Relaxed structures: P63/mmc Co(0001) on P63mc CdS(0001)A

12 cells of Co(0001) on 4 of CdS(0001)A, with [01-10] along [11-20]; the film is strained by −2.9% and −2.9% in the plane and +3.1% along its normal. The learned potential PET-MAD placed the film on the substrate, for up to three pairs of terminations. DFT then relaxed up to 6 Å on each side of the interface, with the rest of the substrate held and the rest of the film rigid, and the same atoms of each slab alone.

The slab of P63mc CdS(0001)A alone (28 Cd and 28 S atoms), relaxed in r2SCAN+rVV10:
56
Lattice="8.2985 0 0 -4.1492 7.1867 0 0 0 36" pbc="T T F"
S 2.058 1.144 6.562
S -0.062 4.819 6.565
S 4.183 4.824 6.566
Cd 0.375 2.621 7.547
Cd 3.745 2.622 7.543
Cd 2.059 5.546 7.542
Cd -2.087 5.992 7.523
S -0.014 2.397 10.037
S 4.146 2.396 10.034
S 2.067 5.999 10.033
S -2.083 5.993 10.088
Cd 2.066 1.191 10.87
Cd 6.214 1.201 10.869
Cd -0.017 4.802 10.869
Cd 4.15 4.799 10.869
S 2.075 1.198 13.411
S 6.224 1.198 13.411
S 0 4.791 13.411
S 4.149 4.791 13.411
Cd 0 2.396 14.25
Cd 4.149 2.396 14.25
Cd -2.075 5.989 14.25
Cd 2.075 5.989 14.25
S 0 2.396 16.791
S 4.149 2.396 16.791
S -2.075 5.989 16.791
S 2.075 5.989 16.791
Cd 2.075 1.198 17.631
Cd 6.224 1.198 17.631
Cd 0 4.791 17.631
Cd 4.149 4.791 17.631
S 2.075 1.198 20.171
S 6.224 1.198 20.171
S 0 4.791 20.171
S 4.149 4.791 20.171
Cd 0 2.396 21.011
Cd 4.149 2.396 21.011
Cd -2.075 5.989 21.011
Cd 2.075 5.989 21.011
S 0 2.396 23.552
S 4.149 2.396 23.552
S -2.075 5.989 23.552
S 2.075 5.989 23.552
Cd 2.073 1.229 24.29
Cd 0.024 4.777 24.285
Cd 4.121 4.777 24.291
Cd 6.221 1.199 24.696
S 2.08 1.208 26.797
S 0.022 4.783 26.792
S 4.149 4.787 26.798
Cd -2.061 5.987 26.958
S 6.229 1.199 27.392
Cd 0.221 2.518 27.988
Cd 3.944 2.518 27.99
Cd 2.085 5.743 27.987
S 2.084 3.593 29.462

The slab of P63mc CdS(0001)A alone (28 Cd and 28 S atoms), relaxed in r2SCAN+rVV10:
56
Lattice="8.2985 0 0 -4.1492 7.1867 0 0 0 35.84" pbc="T T F"
Cd -0.062 2.398 7.106
S 4.138 4.802 8.037
S 1.906 1.29 8.403
S 6.316 1.287 8.401
S -0.014 4.655 8.403
Cd 4.098 2.542 9.062
Cd 2.188 5.937 9.061
Cd -2.219 5.955 9.078
Cd -0.033 2.427 9.807
S 4.149 2.393 11.671
S -2.072 5.99 11.682
S 2.072 5.99 11.675
S 0.002 2.389 12.179
Cd 2.075 1.198 12.597
Cd 6.224 1.198 12.597
Cd 0 4.791 12.597
Cd 4.149 4.791 12.597
S 2.075 1.198 15.138
S 6.224 1.198 15.138
S 0 4.791 15.138
S 4.149 4.791 15.138
Cd 0 2.396 15.978
Cd 4.149 2.396 15.978
Cd -2.075 5.989 15.978
Cd 2.075 5.989 15.978
S 0 2.396 18.518
S 4.149 2.396 18.518
S -2.075 5.989 18.518
S 2.075 5.989 18.518
Cd 2.075 1.198 19.358
Cd 6.224 1.198 19.358
Cd 0 4.791 19.358
Cd 4.149 4.791 19.358
S 2.075 1.198 21.899
S 6.224 1.198 21.899
S 0 4.791 21.899
S 4.149 4.791 21.899
Cd 0 2.396 22.738
Cd 4.149 2.396 22.738
Cd -2.075 5.989 22.738
Cd 2.075 5.989 22.738
S 2.074 5.986 25.225
S -0.019 2.402 25.287
S 4.174 2.405 25.287
S -2.075 5.963 25.287
Cd 2.078 1.195 26.047
Cd 6.226 1.134 26.166
Cd 0.051 4.816 26.16
Cd 4.096 4.817 26.163
S 2.08 1.196 28.626
S 6.23 0.984 28.685
Cd -0.13 2.475 28.732
Cd 4.292 2.475 28.734
S 0.188 4.897 28.678
S 3.967 4.897 28.683
Cd -2.072 5.827 28.731
